Relaxed structures from a DFT study of C at the (11-23)[1-100] symmetric tilt grain boundary in hcp Ru

They can include metastable forms and reference structures, such as a clean host or a free molecule. Learned potentials proposed many of the starting structures, and made any amorphous part.

A slab (CRu156, net moment 1.6 μB), relaxed in r2SCAN with the first 21 atoms held:
157
Lattice="7.0255 -5.8839 0 7.0255 5.8839 0 0 0 37.92" pbc="T T F"
Ru 7.97 -4.627 17.519
Ru 5.629 1.257 17.519
Ru 10.313 1.257 17.519
Ru 7.13 -2.144 17.993
Ru 4.789 3.74 17.993
Ru 9.473 3.74 17.993
Ru 3.472 0.247 18.628
Ru 8.156 0.247 18.628
Ru 12.84 0.247 18.628
Ru 4.683 -3.158 19.201
Ru 9.366 -3.158 19.201
Ru 7.024 2.726 19.201
Ru 1.205 0.25 19.782
Ru 5.889 0.25 19.782
Ru 10.573 0.25 19.782
Ru 6.915 -2.14 20.409
Ru 4.573 3.744 20.409
Ru 9.257 3.744 20.409
Ru 6.074 -4.626 20.891
Ru 3.732 1.258 20.891
Ru 8.415 1.258 20.891
Ru 7.197 -2.757 6.491
Ru 4.855 3.127 6.491
Ru 9.539 3.127 6.491
Ru 3.278 -0.302 6.943
Ru 7.962 -0.302 6.943
Ru 12.645 -0.302 6.943
Ru 4.871 -3.678 7.361
Ru 9.554 -3.678 7.36
Ru 7.213 2.206 7.361
Ru 5.604 -1.213 7.781
Ru 10.288 -1.213 7.781
Ru 7.946 4.671 7.781
Ru 7.219 -4.616 8.257
Ru 4.878 1.268 8.257
Ru 9.562 1.268 8.257
Ru 3.307 -2.157 8.791
Ru 7.991 -2.157 8.791
Ru 5.649 3.727 8.791
Ru 2.5 0.327 9.254
Ru 7.184 0.327 9.254
Ru 11.867 0.327 9.254
Ru 5.635 -3.075 9.743
Ru 10.319 -3.075 9.743
Ru 7.977 2.809 9.743
Ru 4.867 -0.603 10.242
Ru 9.55 -0.603 10.242
Ru 7.209 5.281 10.242
Ru 7.973 -4.014 10.745
Ru 5.631 1.87 10.745
Ru 10.315 1.87 10.745
Ru 2.511 -1.544 11.229
Ru 7.195 -1.544 11.229
Ru 11.878 -1.544 11.229
Ru 3.299 0.928 11.702
Ru 7.982 0.928 11.702
Ru 12.666 0.928 11.702
Ru 4.856 -2.476 12.199
Ru 9.539 -2.476 12.199
Ru 7.198 3.408 12.199
Ru 0.956 0.012 12.698
Ru 5.64 0.012 12.698
Ru 10.324 0.012 12.698
Ru 7.192 -3.4 13.188
Ru 4.851 2.484 13.188
Ru 9.534 2.484 13.188
Ru 3.294 -0.926 13.672
Ru 7.978 -0.926 13.672
Ru 12.661 -0.926 13.672
Ru 2.52 1.545 14.162
Ru 7.204 1.545 14.162
Ru 11.888 1.545 14.162
Ru 5.639 -1.873 14.659
Ru 10.322 -1.873 14.659
Ru 7.981 4.01 14.659
Ru 7.189 -5.273 15.127
Ru 4.847 0.611 15.127
Ru 9.531 0.611 15.128
Ru 7.988 -2.78 15.607
Ru 5.646 3.104 15.607
Ru 10.33 3.105 15.607
Ru 2.513 -0.327 16.122
Ru 7.197 -0.327 16.122
Ru 11.88 -0.327 16.122
Ru 5.647 -3.753 16.642
Ru 3.306 2.131 16.642
Ru 7.99 2.131 16.642
Ru 4.848 -1.286 17.171
Ru 9.532 -1.286 17.171
Ru 7.19 4.598 17.171
Ru 4.513 -1.284 21.235
Ru 9.197 -1.284 21.235
Ru 6.856 4.599 21.237
Ru 8.397 -3.75 21.766
Ru 6.055 2.134 21.763
Ru 10.738 2.132 21.765
Ru 2.166 -0.326 22.286
Ru 6.849 -0.325 22.283
Ru 11.532 -0.324 22.285
Ru 6.061 -2.78 22.798
Ru 3.718 3.104 22.8
Ru 8.402 3.104 22.797
Ru 6.856 -5.274 23.285
Ru 4.515 0.613 23.282
Ru 9.198 0.612 23.281
Ru 3.726 -1.867 23.746
Ru 8.408 -1.87 23.746
Ru 6.065 4.016 23.747
Ru 2.159 1.549 24.244
Ru 11.528 1.55 24.239
Ru 6.844 1.551 24.238
Ru 1.385 -0.917 24.731
Ru 6.069 -0.914 24.726
Ru 10.75 -0.919 24.733
Ru 6.854 -3.394 25.218
Ru 4.509 2.492 25.221
Ru 9.196 2.491 25.214
Ru 3.724 0.004 25.718
Ru 8.408 0.005 25.721
Ru 13.093 0.005 25.723
Ru 4.511 -2.476 26.213
Ru 9.191 -2.477 26.214
Ru 6.853 3.407 26.21
Ru 1.384 0.932 26.702
Ru 6.063 0.929 26.681
Ru 10.751 0.932 26.689
Ru 2.165 -1.53 27.169
Ru 6.841 -1.535 27.176
Ru 11.531 -1.533 27.173
Ru 6.083 -3.994 27.672
Ru 3.721 1.876 27.679
Ru 8.423 1.868 27.654
Ru 4.497 -0.589 28.171
Ru 9.197 -0.607 28.178
Ru 6.845 5.294 28.179
Ru 3.713 -3.074 28.665
Ru 8.391 -3.086 28.655
Ru 6.057 2.807 28.657
Ru 6.859 0.322 29.117
Ru 11.556 0.343 29.136
Ru 2.158 0.319 29.175
Ru 6.079 -2.13 29.641
Ru 10.815 -2.112 29.639
Ru 8.426 3.719 29.608
Ru 4.487 1.281 30.134
Ru 9.158 1.264 30.127
Ru 6.802 -4.619 30.226
Ru 8.425 -1.186 30.54
Ru 6.065 4.626 30.546
Ru 3.739 -1.192 30.565
Ru 4.446 -3.684 30.988
Ru 9.224 -3.675 31
Ru 6.839 2.166 30.973
Ru 6.071 -0.288 31.423
Ru 10.73 -0.282 31.428
Ru 1.407 -0.498 31.547
C 7.87 -4.656 31.92

A slab (CRu156, net moment 1.2 μB), relaxed in r2SCAN with the first 21 atoms held:
157
Lattice="7.0255 -5.8839 0 7.0255 5.8839 0 0 0 37.92" pbc="T T F"
Ru 7.97 -4.627 17.519
Ru 5.629 1.257 17.519
Ru 10.313 1.257 17.519
Ru 7.13 -2.144 17.993
Ru 4.789 3.74 17.993
Ru 9.473 3.74 17.993
Ru 3.472 0.247 18.628
Ru 8.156 0.247 18.628
Ru 12.84 0.247 18.628
Ru 4.683 -3.158 19.201
Ru 9.366 -3.158 19.201
Ru 7.024 2.726 19.201
Ru 1.205 0.25 19.782
Ru 5.889 0.25 19.782
Ru 10.573 0.25 19.782
Ru 6.915 -2.14 20.409
Ru 4.573 3.744 20.409
Ru 9.257 3.744 20.409
Ru 6.074 -4.626 20.891
Ru 3.732 1.258 20.891
Ru 8.415 1.258 20.891
Ru 5.596 3.411 6.152
Ru 7.126 -2.785 6.489
C 3.913 2.87 6.519
Ru 9.566 3.101 6.48
Ru 3.301 -0.38 6.949
Ru 7.951 -0.319 6.939
Ru 12.714 -0.166 6.951
Ru 4.84 -3.652 7.346
Ru 9.463 -3.757 7.357
Ru 7.302 2.155 7.387
Ru 5.601 -1.204 7.776
Ru 10.336 -1.221 7.764
Ru 7.972 4.684 7.799
Ru 4.88 1.3 8.185
Ru 7.186 -4.619 8.316
Ru 9.573 1.239 8.273
Ru 5.674 3.756 8.744
Ru 3.288 -2.16 8.801
Ru 7.979 -2.163 8.786
Ru 2.508 0.321 9.267
Ru 7.184 0.32 9.254
Ru 11.855 0.328 9.28
Ru 10.317 -3.074 9.731
Ru 5.623 -3.067 9.762
Ru 7.994 2.807 9.76
Ru 4.858 -0.581 10.223
Ru 9.547 -0.616 10.236
Ru 7.204 5.269 10.25
Ru 5.628 1.886 10.708
Ru 7.976 -4.018 10.757
Ru 10.31 1.865 10.753
Ru 2.514 -1.545 11.243
Ru 7.195 -1.545 11.231
Ru 11.876 -1.541 11.226
Ru 3.3 0.928 11.702
Ru 7.98 0.921 11.701
Ru 12.666 0.928 11.703
Ru 4.854 -2.471 12.199
Ru 9.542 -2.477 12.194
Ru 7.191 3.401 12.201
Ru 0.956 0.012 12.704
Ru 5.639 0.017 12.69
Ru 10.32 0.009 12.695
Ru 7.191 -3.401 13.188
Ru 4.851 2.484 13.178
Ru 9.532 2.484 13.192
Ru 3.293 -0.922 13.674
Ru 7.978 -0.927 13.675
Ru 12.66 -0.926 13.67
Ru 2.519 1.547 14.164
Ru 7.203 1.544 14.161
Ru 11.884 1.546 14.167
Ru 5.638 -1.871 14.658
Ru 10.323 -1.874 14.657
Ru 7.979 4.01 14.66
Ru 7.187 -5.273 15.129
Ru 4.848 0.611 15.124
Ru 9.53 0.61 15.127
Ru 7.987 -2.778 15.607
Ru 5.645 3.104 15.605
Ru 10.329 3.106 15.609
Ru 2.512 -0.328 16.123
Ru 7.196 -0.329 16.123
Ru 11.88 -0.327 16.122
Ru 5.647 -3.753 16.642
Ru 3.306 2.131 16.641
Ru 7.989 2.13 16.641
Ru 4.847 -1.286 17.17
Ru 9.532 -1.286 17.17
Ru 7.19 4.598 17.169
Ru 4.514 -1.284 21.235
Ru 9.197 -1.284 21.236
Ru 6.855 4.6 21.236
Ru 8.397 -3.751 21.764
Ru 6.054 2.133 21.764
Ru 10.738 2.133 21.764
Ru 2.165 -0.324 22.285
Ru 6.849 -0.325 22.285
Ru 11.533 -0.325 22.285
Ru 6.061 -2.779 22.797
Ru 3.719 3.105 22.797
Ru 8.402 3.105 22.797
Ru 6.857 -5.274 23.284
Ru 4.515 0.61 23.284
Ru 9.199 0.61 23.284
Ru 3.724 -1.869 23.748
Ru 8.408 -1.869 23.748
Ru 6.066 4.015 23.748
Ru 2.16 1.55 24.238
Ru 6.844 1.55 24.238
Ru 11.528 1.55 24.238
Ru 1.385 -0.917 24.731
Ru 6.068 -0.917 24.731
Ru 10.752 -0.917 24.731
Ru 6.853 -3.392 25.218
Ru 4.511 2.492 25.218
Ru 9.195 2.492 25.218
Ru 3.724 0.007 25.717
Ru 8.407 0.007 25.717
Ru 13.091 0.007 25.717
Ru 4.51 -2.477 26.212
Ru 9.194 -2.477 26.213
Ru 6.852 3.407 26.213
Ru 1.381 0.932 26.687
Ru 6.065 0.932 26.687
Ru 10.749 0.932 26.687
Ru 2.16 -1.534 27.176
Ru 6.843 -1.534 27.176
Ru 11.527 -1.534 27.176
Ru 6.079 -4.006 27.674
Ru 3.737 1.878 27.674
Ru 8.421 1.878 27.674
Ru 4.506 -0.597 28.173
Ru 9.189 -0.596 28.173
Ru 6.848 5.287 28.173
Ru 3.713 -3.075 28.661
Ru 8.397 -3.075 28.661
Ru 6.055 2.809 28.661
Ru 2.178 0.325 29.123
Ru 6.861 0.325 29.123
Ru 11.545 0.325 29.123
Ru 6.092 -2.137 29.663
Ru 10.775 -2.137 29.664
Ru 8.433 3.747 29.664
Ru 6.817 -4.616 30.136
Ru 4.475 1.268 30.136
Ru 9.159 1.268 30.136
Ru 3.74 -1.195 30.556
Ru 8.424 -1.195 30.556
Ru 6.082 4.689 30.556
Ru 4.489 -3.706 30.973
Ru 9.173 -3.706 30.973
Ru 6.831 2.178 30.973
Ru 1.385 -0.274 31.426
Ru 6.068 -0.274 31.426
Ru 10.752 -0.274 31.426

A slab (CRu156, net moment 1.9 μB), relaxed in r2SCAN with the first 21 atoms held:
157
Lattice="7.0255 -5.8839 0 7.0255 5.8839 0 0 0 37.92" pbc="T T F"
Ru 7.97 -4.627 17.519
Ru 5.629 1.257 17.519
Ru 10.313 1.257 17.519
Ru 7.13 -2.144 17.993
Ru 4.789 3.74 17.993
Ru 9.473 3.74 17.993
Ru 3.472 0.247 18.628
Ru 8.156 0.247 18.628
Ru 12.84 0.247 18.628
Ru 4.683 -3.158 19.201
Ru 9.366 -3.158 19.201
Ru 7.024 2.726 19.201
Ru 1.205 0.25 19.782
Ru 5.889 0.25 19.782
Ru 10.573 0.25 19.782
Ru 6.915 -2.14 20.409
Ru 4.573 3.744 20.409
Ru 9.257 3.744 20.409
Ru 6.074 -4.626 20.891
Ru 3.732 1.258 20.891
Ru 8.415 1.258 20.891
Ru 7.124 -2.763 6.398
C 8.063 -4.448 6.544
Ru 4.906 3.139 6.466
Ru 9.544 3.081 6.485
Ru 3.271 -0.343 6.932
Ru 7.963 -0.327 6.925
Ru 12.619 -0.294 6.925
Ru 4.818 -3.676 7.349
Ru 9.639 -3.67 7.327
Ru 7.212 2.177 7.362
Ru 5.577 -1.201 7.779
Ru 10.318 -1.192 7.77
Ru 7.95 4.647 7.767
Ru 4.87 1.262 8.247
Ru 7.197 -4.647 8.312
Ru 9.551 1.273 8.286
Ru 3.298 -2.161 8.79
Ru 7.977 -2.149 8.761
Ru 5.648 3.73 8.778
Ru 7.186 0.314 9.246
Ru 2.514 0.305 9.268
Ru 11.863 0.337 9.251
Ru 5.623 -3.067 9.743
Ru 7.97 2.813 9.736
Ru 10.32 -3.08 9.751
Ru 9.54 -0.614 10.238
Ru 7.206 5.283 10.24
Ru 4.862 -0.59 10.254
Ru 7.988 -4.02 10.748
Ru 5.63 1.873 10.738
Ru 10.314 1.866 10.75
Ru 2.508 -1.54 11.228
Ru 7.199 -1.548 11.222
Ru 11.88 -1.542 11.224
Ru 3.296 0.935 11.704
Ru 7.98 0.928 11.702
Ru 12.665 0.933 11.7
Ru 4.855 -2.474 12.201
Ru 9.539 -2.46 12.216
Ru 7.197 3.397 12.197
Ru 0.954 0.012 12.698
Ru 5.639 0.008 12.692
Ru 10.327 0.009 12.696
Ru 7.192 -3.399 13.188
Ru 4.85 2.485 13.188
Ru 9.531 2.476 13.186
Ru 3.291 -0.928 13.671
Ru 7.976 -0.929 13.668
Ru 12.663 -0.926 13.669
Ru 2.521 1.547 14.164
Ru 7.204 1.542 14.159
Ru 11.888 1.547 14.162
Ru 5.638 -1.874 14.659
Ru 10.324 -1.873 14.662
Ru 7.98 4.017 14.665
Ru 7.188 -5.274 15.125
Ru 4.847 0.61 15.126
Ru 9.529 0.612 15.128
Ru 7.987 -2.78 15.607
Ru 5.646 3.104 15.607
Ru 10.33 3.106 15.607
Ru 2.513 -0.327 16.121
Ru 7.197 -0.326 16.121
Ru 11.881 -0.326 16.124
Ru 5.647 -3.752 16.642
Ru 3.306 2.131 16.641
Ru 7.99 2.131 16.642
Ru 4.848 -1.285 17.171
Ru 9.531 -1.285 17.171
Ru 7.19 4.596 17.17
Ru 4.514 -1.284 21.235
Ru 9.197 -1.284 21.236
Ru 6.856 4.6 21.235
Ru 8.397 -3.751 21.764
Ru 6.054 2.133 21.765
Ru 10.738 2.133 21.764
Ru 2.165 -0.325 22.285
Ru 6.849 -0.324 22.285
Ru 11.533 -0.325 22.285
Ru 6.061 -2.779 22.797
Ru 3.719 3.105 22.797
Ru 8.402 3.105 22.797
Ru 6.857 -5.274 23.284
Ru 4.515 0.61 23.284
Ru 9.199 0.61 23.284
Ru 3.724 -1.869 23.748
Ru 8.408 -1.869 23.748
Ru 6.066 4.015 23.748
Ru 2.16 1.55 24.238
Ru 6.844 1.55 24.238
Ru 11.527 1.55 24.238
Ru 1.385 -0.917 24.731
Ru 6.068 -0.917 24.731
Ru 10.752 -0.917 24.731
Ru 6.853 -3.392 25.218
Ru 4.511 2.492 25.218
Ru 9.195 2.492 25.218
Ru 3.724 0.007 25.717
Ru 8.407 0.007 25.717
Ru 13.091 0.007 25.717
Ru 4.51 -2.477 26.213
Ru 9.194 -2.477 26.213
Ru 6.852 3.407 26.213
Ru 1.381 0.932 26.687
Ru 6.065 0.932 26.687
Ru 10.748 0.932 26.687
Ru 2.16 -1.534 27.176
Ru 6.843 -1.534 27.176
Ru 11.527 -1.534 27.176
Ru 6.079 -4.006 27.674
Ru 3.737 1.878 27.674
Ru 8.421 1.878 27.674
Ru 4.506 -0.597 28.173
Ru 9.189 -0.597 28.173
Ru 6.848 5.287 28.172
Ru 3.713 -3.075 28.661
Ru 8.397 -3.075 28.661
Ru 6.055 2.809 28.661
Ru 2.178 0.325 29.123
Ru 6.861 0.325 29.123
Ru 11.545 0.325 29.123
Ru 6.091 -2.137 29.664
Ru 10.775 -2.137 29.664
Ru 8.433 3.747 29.664
Ru 6.817 -4.616 30.136
Ru 4.475 1.268 30.136
Ru 9.159 1.268 30.136
Ru 3.74 -1.195 30.556
Ru 8.424 -1.195 30.556
Ru 6.082 4.689 30.556
Ru 4.489 -3.706 30.973
Ru 9.173 -3.706 30.973
Ru 6.831 2.178 30.973
Ru 1.385 -0.274 31.426
Ru 6.068 -0.274 31.426
Ru 10.752 -0.274 31.426

A slab (CRu156, net moment 1.8 μB), relaxed in r2SCAN with the first 21 atoms held:
157
Lattice="7.0255 -5.8839 0 7.0255 5.8839 0 0 0 37.92" pbc="T T F"
Ru 7.97 -4.627 17.519
Ru 5.629 1.257 17.519
Ru 10.313 1.257 17.519
Ru 7.13 -2.144 17.993
Ru 4.789 3.74 17.993
Ru 9.473 3.74 17.993
Ru 3.472 0.247 18.628
Ru 8.156 0.247 18.628
Ru 12.84 0.247 18.628
Ru 4.683 -3.158 19.201
Ru 9.366 -3.158 19.201
Ru 7.024 2.726 19.201
Ru 1.205 0.25 19.782
Ru 5.889 0.25 19.782
Ru 10.573 0.25 19.782
Ru 6.915 -2.14 20.409
Ru 4.573 3.744 20.409
Ru 9.257 3.744 20.409
Ru 6.074 -4.626 20.891
Ru 3.732 1.258 20.891
Ru 8.415 1.258 20.891
Ru 7.197 -2.757 6.491
Ru 4.855 3.127 6.491
Ru 9.539 3.127 6.491
Ru 3.278 -0.302 6.943
Ru 7.962 -0.302 6.943
Ru 12.645 -0.302 6.943
Ru 4.871 -3.678 7.36
Ru 9.554 -3.678 7.36
Ru 7.213 2.206 7.36
Ru 5.604 -1.213 7.781
Ru 10.288 -1.213 7.781
Ru 7.946 4.671 7.781
Ru 7.22 -4.616 8.257
Ru 4.878 1.268 8.257
Ru 9.561 1.268 8.257
Ru 3.307 -2.157 8.791
Ru 7.99 -2.157 8.791
Ru 5.649 3.727 8.791
Ru 2.5 0.327 9.254
Ru 7.184 0.327 9.254
Ru 11.867 0.327 9.254
Ru 5.635 -3.075 9.743
Ru 10.319 -3.075 9.743
Ru 7.977 2.809 9.743
Ru 4.867 -0.603 10.242
Ru 9.55 -0.603 10.242
Ru 7.208 5.281 10.242
Ru 7.973 -4.014 10.745
Ru 5.631 1.87 10.745
Ru 10.315 1.87 10.745
Ru 2.511 -1.544 11.229
Ru 7.195 -1.544 11.229
Ru 11.878 -1.544 11.229
Ru 3.299 0.928 11.701
Ru 7.982 0.928 11.701
Ru 12.666 0.928 11.701
Ru 4.856 -2.476 12.199
Ru 9.539 -2.476 12.199
Ru 7.197 3.408 12.199
Ru 0.956 0.012 12.697
Ru 5.64 0.012 12.697
Ru 10.324 0.012 12.697
Ru 7.192 -3.4 13.188
Ru 4.851 2.484 13.188
Ru 9.534 2.484 13.188
Ru 3.294 -0.926 13.672
Ru 7.978 -0.926 13.672
Ru 12.661 -0.926 13.672
Ru 2.52 1.545 14.162
Ru 7.204 1.545 14.162
Ru 11.887 1.545 14.162
Ru 5.639 -1.873 14.659
Ru 10.322 -1.873 14.659
Ru 7.98 4.011 14.659
Ru 7.189 -5.273 15.127
Ru 4.847 0.611 15.127
Ru 9.531 0.611 15.127
Ru 7.988 -2.779 15.607
Ru 5.646 3.104 15.607
Ru 10.33 3.104 15.607
Ru 2.513 -0.327 16.122
Ru 7.197 -0.327 16.122
Ru 11.88 -0.327 16.123
Ru 5.647 -3.753 16.641
Ru 3.305 2.131 16.642
Ru 7.989 2.131 16.642
Ru 4.848 -1.286 17.17
Ru 9.532 -1.286 17.17
Ru 7.19 4.598 17.17
Ru 4.514 -1.284 21.236
Ru 9.198 -1.285 21.236
Ru 6.856 4.6 21.235
Ru 8.397 -3.752 21.765
Ru 6.055 2.134 21.764
Ru 10.739 2.134 21.761
Ru 2.165 -0.324 22.285
Ru 6.848 -0.326 22.285
Ru 11.533 -0.325 22.285
Ru 6.06 -2.78 22.8
Ru 3.719 3.103 22.798
Ru 8.401 3.106 22.796
Ru 6.857 -5.267 23.279
Ru 4.514 0.61 23.284
Ru 9.201 0.61 23.28
Ru 3.724 -1.868 23.748
Ru 8.41 -1.867 23.746
Ru 6.066 4.011 23.752
Ru 2.159 1.547 24.238
Ru 6.843 1.547 24.241
Ru 11.529 1.55 24.24
Ru 1.381 -0.925 24.732
Ru 6.068 -0.917 24.732
Ru 10.751 -0.916 24.73
Ru 6.851 -3.392 25.218
Ru 4.511 2.488 25.224
Ru 9.198 2.488 25.22
Ru 3.723 0.008 25.716
Ru 8.406 0.022 25.699
Ru 13.091 -0.004 25.719
Ru 4.509 -2.473 26.215
Ru 9.191 -2.47 26.21
Ru 6.849 3.408 26.212
Ru 1.379 0.936 26.689
Ru 6.069 0.928 26.695
Ru 10.75 0.935 26.691
Ru 2.158 -1.539 27.172
Ru 6.858 -1.54 27.176
Ru 11.527 -1.532 27.183
Ru 6.077 -4.004 27.676
Ru 3.733 1.89 27.663
Ru 8.411 1.867 27.677
Ru 4.495 -0.59 28.174
Ru 9.191 -0.602 28.163
Ru 6.841 5.292 28.18
Ru 8.411 -3.097 28.648
Ru 3.708 -3.065 28.665
Ru 6.056 2.796 28.668
Ru 2.169 0.319 29.123
Ru 11.545 0.327 29.135
Ru 6.848 0.333 29.153
Ru 6.068 -2.17 29.613
Ru 8.422 3.75 29.634
Ru 10.768 -2.141 29.671
Ru 6.82 -4.643 30.147
Ru 4.447 1.281 30.137
Ru 9.188 1.287 30.145
Ru 3.687 -1.194 30.566
Ru 8.51 -1.189 30.59
Ru 6.078 4.658 30.555
Ru 4.462 -3.7 30.991
Ru 9.168 -3.748 30.984
Ru 6.833 2.156 30.991
C 6.935 -1.956 31.381
Ru 1.392 -0.319 31.43
Ru 5.992 -0.275 31.518
Ru 10.804 -0.263 31.451

A slab (Ru156, net moment 1.6 μB), relaxed in r2SCAN with the first 21 atoms held:
156
Lattice="7.0255 -5.8839 0 7.0255 5.8839 0 0 0 37.92" pbc="T T F"
Ru 7.97 -4.627 17.519
Ru 5.629 1.257 17.519
Ru 10.313 1.257 17.519
Ru 7.13 -2.144 17.993
Ru 4.789 3.74 17.993
Ru 9.473 3.74 17.993
Ru 3.472 0.247 18.628
Ru 8.156 0.247 18.628
Ru 12.84 0.247 18.628
Ru 4.683 -3.158 19.201
Ru 9.366 -3.158 19.201
Ru 7.024 2.726 19.201
Ru 1.205 0.25 19.782
Ru 5.889 0.25 19.782
Ru 10.573 0.25 19.782
Ru 6.915 -2.14 20.409
Ru 4.573 3.744 20.409
Ru 9.257 3.744 20.409
Ru 6.074 -4.626 20.891
Ru 3.732 1.258 20.891
Ru 8.415 1.258 20.891
Ru 7.198 -2.756 6.492
Ru 4.854 3.127 6.491
Ru 9.54 3.128 6.491
Ru 3.278 -0.301 6.943
Ru 7.963 -0.303 6.943
Ru 12.645 -0.302 6.942
Ru 4.871 -3.677 7.36
Ru 9.554 -3.678 7.36
Ru 7.214 2.206 7.36
Ru 5.604 -1.213 7.781
Ru 10.288 -1.213 7.78
Ru 7.947 4.671 7.781
Ru 7.219 -4.616 8.257
Ru 4.878 1.269 8.256
Ru 9.561 1.269 8.257
Ru 3.307 -2.156 8.791
Ru 7.99 -2.157 8.792
Ru 5.649 3.727 8.79
Ru 2.5 0.327 9.254
Ru 7.184 0.327 9.254
Ru 11.868 0.327 9.254
Ru 5.635 -3.075 9.743
Ru 10.319 -3.075 9.743
Ru 7.977 2.809 9.743
Ru 4.867 -0.603 10.242
Ru 9.551 -0.603 10.242
Ru 7.209 5.281 10.242
Ru 7.973 -4.014 10.745
Ru 5.631 1.87 10.745
Ru 10.315 1.87 10.745
Ru 2.511 -1.544 11.229
Ru 7.195 -1.544 11.229
Ru 11.878 -1.544 11.229
Ru 3.299 0.928 11.701
Ru 7.983 0.928 11.701
Ru 12.666 0.928 11.701
Ru 4.856 -2.475 12.199
Ru 9.539 -2.476 12.199
Ru 7.198 3.408 12.199
Ru 0.956 0.012 12.697
Ru 5.64 0.013 12.697
Ru 10.324 0.012 12.697
Ru 7.192 -3.4 13.188
Ru 4.851 2.484 13.188
Ru 9.534 2.484 13.188
Ru 3.294 -0.926 13.672
Ru 7.978 -0.926 13.672
Ru 12.661 -0.925 13.672
Ru 2.52 1.545 14.162
Ru 7.204 1.545 14.162
Ru 11.888 1.545 14.162
Ru 5.639 -1.873 14.659
Ru 10.322 -1.873 14.659
Ru 7.981 4.011 14.659
Ru 7.189 -5.273 15.127
Ru 4.847 0.611 15.127
Ru 9.531 0.611 15.127
Ru 7.988 -2.779 15.607
Ru 5.646 3.105 15.607
Ru 10.33 3.105 15.607
Ru 2.513 -0.327 16.122
Ru 7.197 -0.327 16.122
Ru 11.88 -0.327 16.122
Ru 5.647 -3.752 16.641
Ru 3.305 2.131 16.642
Ru 7.989 2.131 16.642
Ru 4.848 -1.286 17.17
Ru 9.532 -1.286 17.17
Ru 7.19 4.598 17.17
Ru 4.514 -1.284 21.236
Ru 9.197 -1.284 21.236
Ru 6.856 4.6 21.236
Ru 8.396 -3.751 21.764
Ru 6.054 2.133 21.764
Ru 10.738 2.133 21.764
Ru 2.165 -0.325 22.285
Ru 6.849 -0.325 22.285
Ru 11.533 -0.325 22.285
Ru 6.061 -2.779 22.797
Ru 3.719 3.105 22.797
Ru 8.402 3.105 22.797
Ru 6.857 -5.274 23.284
Ru 4.515 0.61 23.284
Ru 9.199 0.61 23.284
Ru 3.724 -1.869 23.748
Ru 8.408 -1.869 23.748
Ru 6.066 4.015 23.748
Ru 2.16 1.55 24.238
Ru 6.844 1.55 24.238
Ru 11.527 1.55 24.238
Ru 1.385 -0.917 24.731
Ru 6.068 -0.917 24.731
Ru 10.752 -0.917 24.731
Ru 6.853 -3.392 25.218
Ru 4.511 2.492 25.218
Ru 9.195 2.492 25.218
Ru 3.724 0.007 25.717
Ru 8.407 0.007 25.717
Ru 13.091 0.007 25.717
Ru 4.51 -2.477 26.213
Ru 9.194 -2.477 26.213
Ru 6.852 3.407 26.213
Ru 1.381 0.932 26.687
Ru 6.065 0.932 26.687
Ru 10.748 0.932 26.687
Ru 2.16 -1.534 27.176
Ru 6.843 -1.534 27.176
Ru 11.527 -1.534 27.176
Ru 6.079 -4.006 27.674
Ru 3.737 1.878 27.674
Ru 8.421 1.878 27.674
Ru 4.506 -0.597 28.173
Ru 9.189 -0.597 28.173
Ru 6.848 5.287 28.173
Ru 3.713 -3.075 28.661
Ru 8.397 -3.075 28.661
Ru 6.055 2.809 28.661
Ru 2.178 0.325 29.123
Ru 6.861 0.325 29.123
Ru 11.545 0.325 29.123
Ru 6.091 -2.137 29.664
Ru 10.775 -2.137 29.664
Ru 8.433 3.747 29.664
Ru 6.817 -4.616 30.136
Ru 4.475 1.268 30.136
Ru 9.159 1.268 30.136
Ru 3.74 -1.195 30.556
Ru 8.424 -1.195 30.556
Ru 6.082 4.689 30.556
Ru 4.489 -3.706 30.973
Ru 9.173 -3.706 30.973
Ru 6.831 2.178 30.973
Ru 1.385 -0.274 31.426
Ru 6.068 -0.274 31.426
Ru 10.752 -0.274 31.426
